Relaxed structures from a DFT study of an adlayer of N(CH3)2 on Al/Ni-terminated NiAl(110)

They can include metastable forms and reference structures, such as a clean host or a free molecule. Learned potentials proposed many of the starting structures, and made any amorphous part.

A slab (Al32C14H42N7Ni32), relaxed in rev-vdW-DF2 with the first 32 atoms held:
127
Lattice="9.9787 0 0 -3.3262 9.408 0 0 0 25" pbc="T T F"
Ni 0 0 6
Al 2.495 0 6
Ni 4.989 0 6
Al 7.484 0 6
Al -0.832 2.352 6
Ni 1.663 2.352 6
Al 4.158 2.352 6
Ni 6.652 2.352 6
Ni -1.663 4.704 6
Al 0.832 4.704 6
Ni 3.326 4.704 6
Al 5.821 4.704 6
Al -2.495 7.056 6
Ni 0 7.056 6
Al 2.495 7.056 6
Ni 4.989 7.056 6
Al 0.832 1.176 8.037
Ni 3.326 1.176 8.037
Al 5.821 1.176 8.037
Ni 8.316 1.176 8.037
Ni 0 3.528 8.037
Al 2.495 3.528 8.037
Ni 4.989 3.528 8.037
Al 7.484 3.528 8.037
Al -0.832 5.88 8.037
Ni 1.663 5.88 8.037
Al 4.158 5.88 8.037
Ni 6.653 5.88 8.037
Ni -1.663 8.232 8.037
Al 0.832 8.232 8.037
Ni 3.326 8.232 8.037
Al 5.821 8.232 8.037
Ni 6.639 9.381 9.893
Al 7.453 0.081 9.997
Ni 1.7 2.319 10.047
Al 4.191 2.443 10.03
Ni 6.697 2.466 10.014
Ni 1.586 9.392 9.996
Al 9.139 2.299 10.062
Ni -1.627 4.691 10.107
Al 0.853 4.684 10.087
Al 5.798 4.701 10.148
Ni 3.339 4.79 10.087
Al 2.474 7.043 10.052
Al 7.466 7.041 10.125
Ni 4.949 7.065 10.069
Al -0.928 9.364 10.13
Ni -0.084 6.989 10.161
Ni 3.284 8.346 11.838
Al 5.775 1.243 11.865
Ni 3.35 1.272 11.88
Ni 0.017 3.321 11.925
Al 5.743 8.513 11.941
Ni 0.691 1.041 11.957
Al 2.562 3.532 12.047
Ni 6.326 6.07 11.971
Al 0.78 8.268 12.021
Ni 1.74 5.874 12.078
Ni 8.1 1.411 12.203
Ni 4.973 3.515 12.314
Al -0.657 5.663 12.271
H -1.918 8.116 13.131
N 7.765 6.058 13.331
N 3.691 0.065 13.514
H 3.603 7.048 13.591
H 1.621 0.435 13.782
H 0.703 3.485 13.825
N 0.682 5.61 13.808
Al 6.739 2.707 13.859
C -2.22 7.396 13.902
H 2.423 9.172 13.93
Al -0.53 1.506 14.047
H 8.178 4.158 14.114
C 2.575 0.511 14.337
H 6.754 7.669 14.264
H 4.904 8.039 14.339
C 4.845 0.195 14.39
C 7.727 5.123 14.439
C 0.868 4.35 14.507
C 4.136 7.255 14.548
H 0.482 7.588 14.485
H 5.03 1.258 14.62
H 2.699 1.573 14.608
Al 4.343 4.316 14.554
H 6.706 5.011 14.831
H -1.533 7.471 14.759
H 1.88 4.208 14.925
C 0.782 6.614 14.862
N 4.666 6.059 15.118
H 3.42 7.743 15.242
H 0.162 4.274 15.347
H -1.615 5.459 15.277
H 1.805 6.678 15.264
H -0.807 9.337 15.275
H 7.225 0.326 15.36
H 1.344 9.086 15.351
N 6.985 2.396 15.702
H 0.127 6.356 15.723
N -0.011 1.343 15.812
H -2.877 8.685 15.768
C 7.005 1.02 16.18
N 3.683 3.67 16.184
H 4.351 1.668 16.278
H 6.234 6.886 16.306
C 5.263 6.368 16.408
C 0.342 0.1 16.472
H -0.644 3.245 16.529
H 6.052 0.713 16.652
H 7.389 4.244 16.708
H 2.888 5.579 16.672
C 3.71 2.364 16.816
C 6.848 3.299 16.846
H 7.784 0.874 16.944
H 2.705 1.91 16.896
C -0.138 2.338 16.863
H 1.29 0.188 17.043
H 5.432 5.464 17
H 4.61 7.041 17.005
H 5.796 3.549 17.056
C 2.992 4.575 17.096
H 6.216 9.213 17.208
H 0.847 2.615 17.278
H 1.978 4.21 17.341
H 9.256 1.938 17.715
H 7.264 2.828 17.751
H 4.103 2.437 17.853
H 3.535 4.665 18.061

A slab (Al32C16H48N8Ni32), relaxed in rev-vdW-DF2 with the first 32 atoms held:
136
Lattice="9.9787 0 0 -3.3262 9.408 0 0 0 25" pbc="T T F"
Ni 0 0 6
Al 2.495 0 6
Ni 4.989 0 6
Al 7.484 0 6
Al -0.832 2.352 6
Ni 1.663 2.352 6
Al 4.158 2.352 6
Ni 6.652 2.352 6
Ni -1.663 4.704 6
Al 0.832 4.704 6
Ni 3.326 4.704 6
Al 5.821 4.704 6
Al -2.495 7.056 6
Ni 0 7.056 6
Al 2.495 7.056 6
Ni 4.989 7.056 6
Al 0.832 1.176 8.037
Ni 3.326 1.176 8.037
Al 5.821 1.176 8.037
Ni 8.316 1.176 8.037
Ni 0 3.528 8.037
Al 2.495 3.528 8.037
Ni 4.989 3.528 8.037
Al 7.484 3.528 8.037
Al -0.832 5.88 8.037
Ni 1.663 5.88 8.037
Al 4.158 5.88 8.037
Ni 6.653 5.88 8.037
Ni -1.663 8.232 8.037
Al 0.832 8.232 8.037
Ni 3.326 8.232 8.037
Al 5.821 8.232 8.037
Al 2.495 0.001 9.983
Al 7.483 0.002 9.982
Al -0.832 2.353 9.982
Al 4.157 2.354 9.982
Al 0.831 4.706 9.982
Al 5.821 4.705 9.983
Al -2.496 7.058 9.982
Al 2.495 7.057 9.982
Ni 4.991 0 10.181
Ni 9.976 0.003 10.181
Ni 1.665 2.352 10.181
Ni 6.65 2.355 10.181
Ni -1.662 4.704 10.181
Ni 3.323 4.707 10.181
Ni -0.003 7.059 10.181
Ni 4.991 7.056 10.181
Ni 3.345 1.165 11.852
Ni 8.295 1.193 11.853
Ni 0.019 3.517 11.852
Ni 4.969 3.545 11.853
Ni 1.643 5.897 11.852
Ni 6.672 5.869 11.852
Ni -1.684 8.249 11.853
Ni 3.346 8.221 11.852
Al 0.883 1.163 12.334
Al 5.788 1.223 12.334
Al 7.536 3.515 12.334
Al 2.462 3.575 12.334
Al -0.864 5.927 12.334
Al 4.209 5.867 12.334
Al 0.883 8.219 12.334
Al 5.788 8.279 12.334
H 8.9 1.27 13.353
H 3.217 1.761 13.353
H 5.574 3.622 13.353
H -0.109 4.113 13.353
H 2.248 5.974 13.352
H 6.543 6.465 13.353
H -1.078 8.326 13.353
H 3.217 8.817 13.352
H 3.38 0.045 14.062
H 7.229 0.851 14.063
C 3.774 1.053 14.093
C 8.048 1.559 14.093
H 0.053 2.397 14.063
H 3.903 3.203 14.063
C 0.448 3.405 14.092
C 4.722 3.911 14.092
H 6.706 4.749 14.063
H 0.577 5.555 14.063
C 7.1 5.757 14.093
C 1.396 6.263 14.092
H 3.379 7.102 14.062
H -2.75 7.907 14.063
C 3.774 8.11 14.092
C -1.931 8.615 14.092
N 1.037 0.58 14.177
N 5.188 1.173 14.177
N 7.689 2.932 14.177
N 1.862 3.525 14.177
N 4.363 5.284 14.176
N -1.465 5.877 14.176
N 1.037 7.636 14.176
N 5.188 8.229 14.176
H 8.653 1.259 14.953
H 3.289 1.523 14.953
H 5.327 3.611 14.953
H -0.037 3.876 14.953
H 2.001 5.963 14.953
H 6.616 6.227 14.953
H -1.326 8.315 14.953
H 3.289 8.58 14.953
C 1.094 0.981 15.578
C 5.547 1.361 15.578
C 7.747 3.333 15.578
C 2.221 3.713 15.578
C 4.42 5.686 15.577
C -1.105 6.065 15.577
C 1.094 8.037 15.577
C 5.547 8.417 15.577
H 8.987 0.056 15.886
H 6.479 0.857 15.872
H 2.044 1.437 15.886
H 0.309 1.692 15.871
H 5.66 2.408 15.886
H 3.153 3.209 15.872
H -1.282 3.788 15.886
H 6.961 4.045 15.872
H 2.334 4.76 15.886
H -0.173 5.561 15.871
H 5.37 6.142 15.885
H 3.635 6.396 15.871
H -0.992 7.112 15.886
H 6.479 7.913 15.872
H 2.044 8.493 15.885
H 0.309 8.748 15.871
H 0.979 0.111 16.237
H 4.764 0.961 16.237
H 7.63 2.462 16.237
H 1.438 3.313 16.237
H 4.305 4.815 16.237
H -1.888 5.665 16.237
H 0.978 7.167 16.237
H 4.764 8.017 16.237
